Relaxed point defects in Mg4ZnSe5 (R3m)

Each is one defect in a periodic cell, named by the atoms that it adds and removes. Nearby atoms may have rearranged, and its site needn't be the most stable one. Unless it was free, the lattice is the bulk crystal's, which may come from another functional.

Na in place of one Zn atom (Mg28NaSe35Zn6, charge +1), relaxed in r2SCAN+rVV10:
70
Lattice="-8.2926 -7.1816 0 2.0732 -10.7724 0 0 -2.3939 16.9885" pbc="T T T"
Mg -8.264 -7.228 0
Mg -2.163 -3.59 0.021
Se -4.073 -11.946 0.743
Se -6.238 -15.605 0.78
Se -0.057 -4.74 0.798
Se -0.004 -11.961 0.874
Se -6.203 -8.414 0.929
Se -2.057 -8.344 0.887
Se -4.206 -4.808 0.909
Mg -6.199 -15.555 3.301
Mg -4.125 -11.976 3.268
Mg -0.064 -4.749 3.34
Mg -0.017 -11.958 3.405
Mg -2.087 -8.33 3.419
Mg -4.171 -4.779 3.448
Mg -6.25 -8.374 3.478
Se -6.244 -13.13 3.821
Se -4.17 -16.751 4.324
Se -2.102 -13.139 4.299
Se -4.14 -9.6 4.301
Se 0.018 -9.54 4.325
Se -0.038 -2.392 4.343
Se -2.089 -5.952 4.354
Na -5.848 -13.571 6.347
Zn -3.468 -9.265 6.534
Zn 0.184 -10.265 6.575
Zn -4.006 -16.814 6.734
Zn -2.193 -13.212 6.715
Zn -2.151 -5.695 6.775
Zn -0.159 -2.51 6.769
Se -6.039 -18.104 7.562
Se -1.962 -10.81 7.563
Se -4.001 -7.188 7.556
Se -2.233 -3.423 7.607
Se -3.887 -14.607 7.715
Se -6.915 -11.398 7.733
Se 0.083 -6.287 7.756
Mg -6.224 -17.947 10.149
Mg -4.107 -14.393 10.21
Mg -2.064 -10.758 10.173
Mg -4.126 -7.186 10.153
Mg -2.129 -3.578 10.192
Mg -6.362 -10.855 10.262
Mg 0.007 -7.023 10.282
Se -4.169 -11.953 10.944
Se -6.212 -8.409 10.933
Se -6.242 -15.542 10.967
Se 0.002 -11.947 11.001
Se -2.037 -8.361 10.966
Se -2.066 -15.605 11.076
Se -0.117 -4.718 11.248
Mg -6.231 -15.556 13.545
Mg -4.151 -11.96 13.53
Mg -6.212 -8.388 13.524
Mg -2.082 -15.555 13.616
Mg 0.031 -11.955 13.564
Mg -2.08 -8.378 13.552
Mg -0.037 -4.795 13.763
Se -4.165 -16.773 14.392
Se -6.198 -13.172 14.43
Se -2.057 -13.134 14.38
Se -4.149 -9.58 14.42
Se -0.007 -9.563 14.41
Se -2.127 -6.017 14.483
Se 0.02 -2.371 14.455
Mg -4.172 -16.764 16.947
Mg -2.022 -13.104 16.923
Mg -6.212 -13.186 16.987
Mg -4.161 -9.582 16.984
Mg 0.003 -9.537 16.964

Na in place of one Zn atom (Mg28NaSe35Zn6, charge +3), relaxed in r2SCAN+rVV10:
70
Lattice="-8.2926 -7.1816 0 2.0732 -10.7724 0 0 -2.3939 16.9885" pbc="T T T"
Mg -8.253 -7.251 0.021
Mg -4.156 -7.195 0
Mg -2.168 -3.585 0.057
Se -4.066 -11.955 0.708
Se -6.227 -15.584 0.756
Se -0.011 -4.758 0.793
Se 0.001 -11.958 0.89
Se -2.059 -8.352 0.898
Se -4.194 -4.819 0.931
Se -6.194 -8.408 0.96
Mg -4.062 -11.901 3.232
Mg -6.218 -15.634 3.28
Mg -0.039 -11.905 3.408
Mg -2.111 -8.322 3.422
Mg -0.143 -4.703 3.361
Mg -6.261 -8.351 3.5
Mg -4.175 -4.775 3.46
Se -6.244 -13.114 3.625
Se -2.11 -13.127 4.303
Se -4.165 -9.588 4.323
Se -0.074 -2.365 4.346
Se -4.181 -16.725 4.356
Se 0.001 -9.501 4.358
Se -2.102 -5.956 4.374
Na -5.813 -13.682 6.225
Zn -3.464 -9.279 6.548
Zn 0.207 -10.234 6.6
Zn -2.16 -13.121 6.704
Zn -3.994 -16.869 6.759
Zn -2.147 -5.757 6.795
Zn -0.188 -2.505 6.757
Se -6.037 -18.123 7.583
Se -6.953 -11.447 7.645
Se -1.934 -10.788 7.588
Se -4.01 -7.212 7.585
Se -2.261 -3.467 7.622
Se -3.79 -14.62 7.725
Se 0.101 -6.341 7.741
Mg -6.223 -17.953 10.177
Mg -4.105 -14.371 10.248
Mg -6.36 -10.865 10.215
Mg -2.066 -10.744 10.201
Mg -4.139 -7.211 10.184
Mg -2.143 -3.56 10.219
Mg 0.008 -7.029 10.303
Se -4.178 -11.938 10.931
Se -6.225 -8.434 10.927
Se -6.234 -15.538 10.961
Se -0.005 -11.938 11.012
Se -2.034 -8.35 10.982
Se -2.063 -15.62 11.082
Se -0.122 -4.709 11.232
Mg -6.219 -15.548 13.542
Mg -4.156 -11.943 13.515
Mg -6.213 -8.404 13.51
Mg -2.088 -15.553 13.628
Mg 0.024 -11.956 13.568
Mg -2.095 -8.381 13.56
Mg -0.045 -4.782 13.754
Se -4.169 -16.784 14.385
Se -6.206 -13.157 14.421
Se -2.074 -13.129 14.379
Se -4.159 -9.576 14.434
Se -0.007 -9.552 14.397
Se -2.121 -6.017 14.511
Se 0.012 -2.354 14.478
Mg -4.13 -16.781 16.927
Mg -1.995 -13.098 16.914
Mg -0.016 -9.56 16.944
Mg -6.186 -13.152 16.971

Na in place of one Zn atom (Mg28NaSe35Zn6, charge +2, atomic moments summing to 0.6 μB), relaxed in r2SCAN+rVV10:
70
Lattice="-8.2926 -7.1816 0 2.0732 -10.7724 0 0 -2.3939 16.9885" pbc="T T T"
Mg -8.258 -7.238 0.007
Mg -2.156 -3.577 0.042
Se -4.075 -11.95 0.728
Se -6.226 -15.58 0.757
Se -0.019 -4.752 0.818
Se 0.001 -11.951 0.898
Se -2.059 -8.352 0.9
Se -4.188 -4.81 0.924
Se -6.198 -8.402 0.952
Mg -4.043 -11.91 3.247
Mg -6.204 -15.656 3.267
Mg -0.017 -11.928 3.424
Mg -2.097 -8.324 3.425
Mg -0.146 -4.692 3.372
Mg -6.251 -8.357 3.493
Mg -4.17 -4.77 3.457
Se -6.244 -13.124 3.616
Se -2.096 -13.13 4.313
Se -4.152 -9.588 4.327
Se -4.169 -16.73 4.354
Se 0.016 -9.511 4.367
Se -2.101 -5.957 4.381
Se -0.042 -2.365 4.372
Na -5.925 -13.784 6.197
Zn 0.208 -10.269 6.612
Zn -3.461 -9.266 6.558
Zn -2.175 -13.166 6.728
Zn -3.994 -16.834 6.771
Zn -2.151 -5.711 6.809
Zn -0.146 -2.531 6.804
Se -6.022 -18.121 7.588
Se -6.886 -11.478 7.637
Se -1.944 -10.8 7.582
Se -4.002 -7.191 7.582
Se -2.237 -3.436 7.626
Se -3.886 -14.58 7.695
Se 0.087 -6.341 7.734
Mg -6.227 -17.946 10.18
Mg -4.127 -14.372 10.215
Mg -6.36 -10.864 10.195
Mg -2.068 -10.746 10.201
Mg -4.142 -7.2 10.185
Mg -2.145 -3.568 10.215
Mg 0.001 -7.025 10.288
Se -4.179 -11.94 10.934
Se -6.225 -8.432 10.931
Se -6.246 -15.536 10.967
Se -0.007 -11.941 11.013
Se -2.04 -8.35 10.982
Se -2.084 -15.605 11.065
Se -0.114 -4.707 11.215
Mg -6.227 -15.546 13.546
Mg -4.16 -11.948 13.52
Mg -6.216 -8.4 13.519
Mg -2.084 -15.553 13.614
Mg 0.02 -11.95 13.572
Mg -2.085 -8.37 13.564
Mg -0.036 -4.776 13.736
Se -4.164 -16.779 14.379
Se -6.207 -13.159 14.423
Se -2.07 -13.133 14.378
Se -4.15 -9.576 14.426
Se -0.006 -9.553 14.409
Se -2.114 -6.005 14.501
Se 0.011 -2.361 14.47
Mg -4.131 -16.77 16.919
Mg -2.008 -13.102 16.913
Mg -0.019 -9.549 16.948
Mg -6.197 -13.153 16.967
Mg -4.157 -9.583 16.982

Na in place of one Zn atom (Mg64NaSe80Zn15, charge -1), relaxed in r2SCAN+rVV10:
160
Lattice="-16.5852 0 0 -8.2926 -14.3632 0 -8.2926 4.7877 16.9885" pbc="T T T"
Mg -20.729 -14.353 0.012
Mg -12.439 -14.357 0.011
Mg -22.799 -10.774 0.012
Mg -18.654 -10.767 0.001
Mg -14.518 -10.77 0.001
Mg -10.374 -10.776 0.011
Mg -16.582 -7.186 0
Mg -8.293 -7.177 0.028
Mg -18.649 -3.595 0.013
Mg -14.515 -3.593 0.011
Mg -10.36 -3.59 0.027
Mg -6.22 -3.593 0.028
Mg 0.001 0.001 0.001
Se -16.587 -11.998 0.841
Se -18.682 -8.36 0.84
Se -14.484 -8.364 0.841
Se -20.727 -11.962 0.901
Se -12.445 -11.968 0.9
Se -8.293 -11.969 0.892
Se -10.365 -8.379 0.889
Se -6.219 -8.377 0.891
Se -16.58 -4.793 0.9
Se -12.436 -4.786 0.89
Se -8.291 -4.787 0.915
Se -4.143 -4.786 0.891
Se -14.511 -1.194 0.892
Se -10.365 -1.195 0.891
Se -6.218 -1.197 0.891
Se -2.071 -1.197 0.892
Mg -16.591 -11.958 3.42
Mg -18.645 -8.376 3.42
Mg -14.516 -8.387 3.42
Mg -24.881 -11.968 3.463
Mg -20.719 -11.952 3.475
Mg -12.458 -11.966 3.473
Mg -22.795 -8.376 3.461
Mg -10.371 -8.384 3.459
Mg -20.72 -4.79 3.461
Mg -16.575 -4.804 3.474
Mg -12.439 -4.794 3.46
Mg -8.29 -4.787 3.478
Mg -18.655 -1.2 3.463
Mg -14.508 -1.193 3.463
Mg -10.366 -1.186 3.461
Mg -6.222 -1.191 3.461
Se -16.584 -9.574 4.116
Se -24.874 -9.569 4.312
Se -20.73 -9.558 4.322
Se -12.433 -9.572 4.322
Se -22.799 -5.98 4.322
Se -18.659 -5.98 4.323
Se -14.496 -5.991 4.322
Se -10.361 -5.988 4.321
Se -20.735 -2.394 4.313
Se -16.579 -2.396 4.319
Se -12.434 -2.397 4.313
Se -8.295 -2.392 4.321
Se -18.663 1.196 4.318
Se -14.51 1.204 4.319
Se -10.365 1.193 4.324
Se -6.233 1.189 4.321
Zn -24.871 -9.575 6.765
Zn -20.766 -9.599 6.786
Na -16.59 -9.569 6.83
Zn -12.394 -9.623 6.785
Zn -22.785 -5.985 6.777
Zn -10.373 -5.995 6.775
Zn -18.634 -5.916 6.786
Zn -14.517 -5.936 6.787
Zn -20.731 -2.385 6.766
Zn -16.578 -2.382 6.773
Zn -12.442 -2.395 6.766
Zn -8.297 -2.374 6.776
Zn -18.654 1.192 6.772
Zn -14.523 1.2 6.773
Zn -10.434 1.186 6.788
Zn -6.18 1.186 6.785
Se -26.899 -10.784 7.531
Se -22.849 -10.779 7.533
Se -24.871 -7.18 7.517
Se -20.721 -7.176 7.515
Se -12.436 -7.189 7.513
Se -22.806 -3.586 7.517
Se -10.366 -3.593 7.517
Se -18.67 -3.535 7.533
Se -14.495 -3.547 7.533
Se -20.703 -0.031 7.531
Se -16.586 0.002 7.534
Se -12.479 -0.036 7.534
Se -8.301 0.007 7.515
Se -18.873 -10.891 7.608
Se -14.302 -10.892 7.605
Se -16.58 -6.931 7.609
Mg -26.947 -10.781 10.096
Mg -22.803 -10.777 10.096
Mg -18.709 -10.801 10.115
Mg -14.465 -10.801 10.113
Mg -24.873 -7.185 10.085
Mg -20.716 -7.183 10.075
Mg -12.446 -7.193 10.074
Mg -16.583 -7.125 10.116
Mg -22.802 -3.586 10.085
Mg -18.652 -3.581 10.097
Mg -14.518 -3.59 10.097
Mg -10.371 -3.592 10.085
Mg -20.729 0.005 10.094
Mg -16.586 0.001 10.098
Mg -12.451 -0.001 10.098
Mg -8.299 0.012 10.075
Se -26.949 -8.38 10.969
Se -22.795 -8.376 10.969
Se -18.651 -8.381 10.975
Se -14.515 -8.382 10.975
Se -24.877 -4.787 10.97
Se -20.729 -4.786 10.969
Se -12.441 -4.796 10.969
Se -16.587 -4.744 11.041
Se -22.81 -1.191 10.969
Se -18.657 -1.189 10.987
Se -14.52 -1.199 10.988
Se -10.368 -1.197 10.97
Se -20.694 2.375 11.038
Se -16.581 2.39 10.987
Se -12.477 2.37 11.04
Se -8.294 2.4 10.975
Mg -26.95 -8.379 13.53
Mg -22.8 -8.378 13.53
Mg -18.658 -8.379 13.53
Mg -14.511 -8.378 13.53
Mg -24.877 -4.787 13.534
Mg -20.73 -4.788 13.53
Mg -12.441 -4.791 13.53
Mg -22.806 -1.193 13.53
Mg -18.652 -1.19 13.543
Mg -14.521 -1.194 13.544
Mg -10.366 -1.196 13.531
Mg -16.583 2.386 13.543
Mg -8.293 2.393 13.53
Mg -16.586 -4.774 13.582
Mg -20.718 2.389 13.58
Mg -12.451 2.385 13.582
Se -29.022 -9.569 14.438
Se -24.875 -9.582 14.407
Se -20.73 -9.572 14.436
Se -16.584 -9.576 14.427
Se -26.952 -5.985 14.418
Se -22.802 -5.985 14.418
Se -18.664 -5.987 14.437
Se -14.508 -5.987 14.437
Se -24.877 -2.391 14.418
Se -20.726 -2.389 14.407
Se -12.446 -2.392 14.408
Se -22.807 1.196 14.436
Se -10.361 1.193 14.438
Se -16.588 -2.379 14.459
Se -18.645 1.193 14.458
Se -14.524 1.188 14.46
Mg -20.715 -2.384 16.969
Mg -12.453 -2.384 16.97
Mg -16.584 4.771 16.97

Na in place of one Zn atom (Mg64NaSe80Zn15, atomic moments summing to 0.7 μB), relaxed in r2SCAN+rVV10:
160
Lattice="-16.5852 0 0 -8.2926 -14.3632 0 -8.2926 4.7877 16.9885" pbc="T T T"
Mg -20.733 -14.357 0.007
Mg -22.8 -10.779 0.007
Mg -10.374 -10.781 0.006
Mg -8.294 -7.178 0.019
Mg -18.647 -3.598 0.007
Mg -14.516 -3.597 0.006
Mg -10.359 -3.595 0.018
Mg -6.223 -3.596 0.02
Mg -4.145 0.003 0.007
Mg 0 -0.003 -0.001
Se -16.586 -11.987 0.849
Se -18.672 -8.368 0.845
Se -14.496 -8.374 0.845
Se -20.724 -11.965 0.895
Se -12.447 -11.97 0.895
Se -8.294 -11.973 0.886
Se -10.368 -8.383 0.88
Se -6.217 -8.38 0.878
Se -16.581 -4.8 0.897
Se -12.438 -4.793 0.879
Se -8.291 -4.79 0.912
Se -4.141 -4.791 0.88
Se -14.513 -1.199 0.885
Se -10.365 -1.195 0.878
Se -6.221 -1.196 0.88
Se -2.071 -1.201 0.886
Mg -24.882 -11.975 3.446
Mg -16.582 -11.947 3.417
Mg -22.801 -8.376 3.438
Mg -18.635 -8.379 3.412
Mg -14.535 -8.4 3.413
Mg -10.37 -8.385 3.44
Mg -20.727 -4.79 3.442
Mg -12.437 -4.801 3.44
Mg -18.663 -1.206 3.448
Mg -14.512 -1.204 3.446
Mg -10.365 -1.199 3.438
Mg -6.224 -1.195 3.442
Mg -20.724 -11.964 3.458
Mg -12.453 -11.974 3.459
Mg -16.581 -4.805 3.46
Mg -8.292 -4.792 3.47
Se -16.593 -9.578 4.193
Se -24.875 -9.578 4.307
Se -20.73 -9.565 4.31
Se -12.441 -9.575 4.311
Se -22.799 -5.988 4.317
Se -18.665 -5.986 4.318
Se -14.502 -5.998 4.311
Se -10.367 -5.995 4.317
Se -20.739 -2.397 4.309
Se -16.586 -2.401 4.31
Se -12.437 -2.403 4.31
Se -8.296 -2.394 4.316
Se -18.662 1.191 4.31
Se -14.512 1.193 4.31
Se -10.361 1.189 4.31
Se -6.231 1.188 4.317
Zn -24.881 -9.56 6.749
Zn -20.792 -9.568 6.746
Zn -10.392 1.139 6.747
Zn -14.519 1.187 6.748
Zn -12.392 -9.598 6.753
Zn -22.795 -5.985 6.761
Zn -10.373 -5.997 6.762
Zn -18.648 -5.908 6.765
Zn -14.493 -5.946 6.754
Zn -20.735 -2.392 6.757
Zn -16.585 -2.385 6.752
Zn -12.427 -2.418 6.752
Zn -8.29 -2.393 6.76
Zn -18.653 1.188 6.752
Zn -6.16 1.169 6.764
Na -16.611 -9.566 6.912
Se -26.908 -10.792 7.532
Se -22.855 -10.792 7.532
Se -24.878 -7.181 7.521
Se -20.725 -7.179 7.514
Se -12.442 -7.193 7.516
Se -22.807 -3.595 7.519
Se -14.51 -3.555 7.531
Se -10.362 -3.599 7.519
Se -18.671 -3.536 7.534
Se -20.697 -0.035 7.534
Se -16.585 0.002 7.525
Se -12.475 -0.043 7.531
Se -8.291 -0.004 7.516
Se -18.963 -10.95 7.64
Se -14.275 -10.914 7.618
Se -16.583 -6.889 7.627
Mg -26.948 -10.779 10.105
Mg -22.808 -10.78 10.111
Mg -14.457 -10.804 10.142
Mg -24.875 -7.188 10.09
Mg -20.724 -7.185 10.084
Mg -12.444 -7.192 10.084
Mg -16.581 -7.119 10.146
Mg -22.805 -3.592 10.088
Mg -18.656 -3.585 10.102
Mg -14.517 -3.596 10.102
Mg -10.371 -3.598 10.089
Mg -20.727 -0.001 10.102
Mg -16.586 -0.004 10.096
Mg -12.448 -0.012 10.109
Mg -8.296 0.001 10.086
Mg -18.711 -10.806 10.175
Se -26.951 -8.381 10.966
Se -22.798 -8.381 10.966
Se -18.651 -8.381 10.971
Se -14.515 -8.384 10.973
Se -24.879 -4.792 10.964
Se -20.731 -4.791 10.965
Se -12.442 -4.797 10.967
Se -16.588 -4.736 11.041
Se -22.808 -1.196 10.965
Se -18.653 -1.193 10.98
Se -14.522 -1.202 10.979
Se -10.366 -1.202 10.966
Se -20.686 2.368 11.037
Se -16.585 2.383 10.978
Se -12.487 2.358 11.042
Se -8.289 2.395 10.971
Mg -26.952 -8.381 13.532
Mg -22.799 -8.381 13.533
Mg -18.656 -8.38 13.54
Mg -14.51 -8.38 13.538
Mg -24.878 -4.79 13.53
Mg -20.731 -4.792 13.531
Mg -12.442 -4.794 13.532
Mg -22.805 -1.197 13.531
Mg -18.654 -1.194 13.541
Mg -14.518 -1.199 13.541
Mg -10.364 -1.2 13.533
Mg -16.583 2.386 13.542
Mg -8.289 2.391 13.54
Mg -16.587 -4.776 13.592
Mg -20.718 2.386 13.589
Mg -12.449 2.381 13.596
Se -29.022 -9.569 14.432
Se -24.875 -9.58 14.401
Se -20.729 -9.573 14.431
Se -16.583 -9.578 14.423
Se -26.951 -5.986 14.411
Se -22.805 -5.987 14.41
Se -18.666 -5.99 14.432
Se -14.508 -5.989 14.433
Se -24.877 -2.396 14.41
Se -20.728 -2.394 14.401
Se -16.587 -2.38 14.448
Se -12.442 -2.396 14.401
Se -22.807 1.191 14.431
Se -18.643 1.189 14.446
Se -14.526 1.184 14.448
Se -10.357 1.188 14.432
Mg -26.947 -5.982 16.979
Mg -22.808 -5.987 16.977
Mg -24.875 -2.4 16.977
Mg -20.722 -2.392 16.964
Mg -12.448 -2.389 16.963
Mg -16.585 4.778 16.965
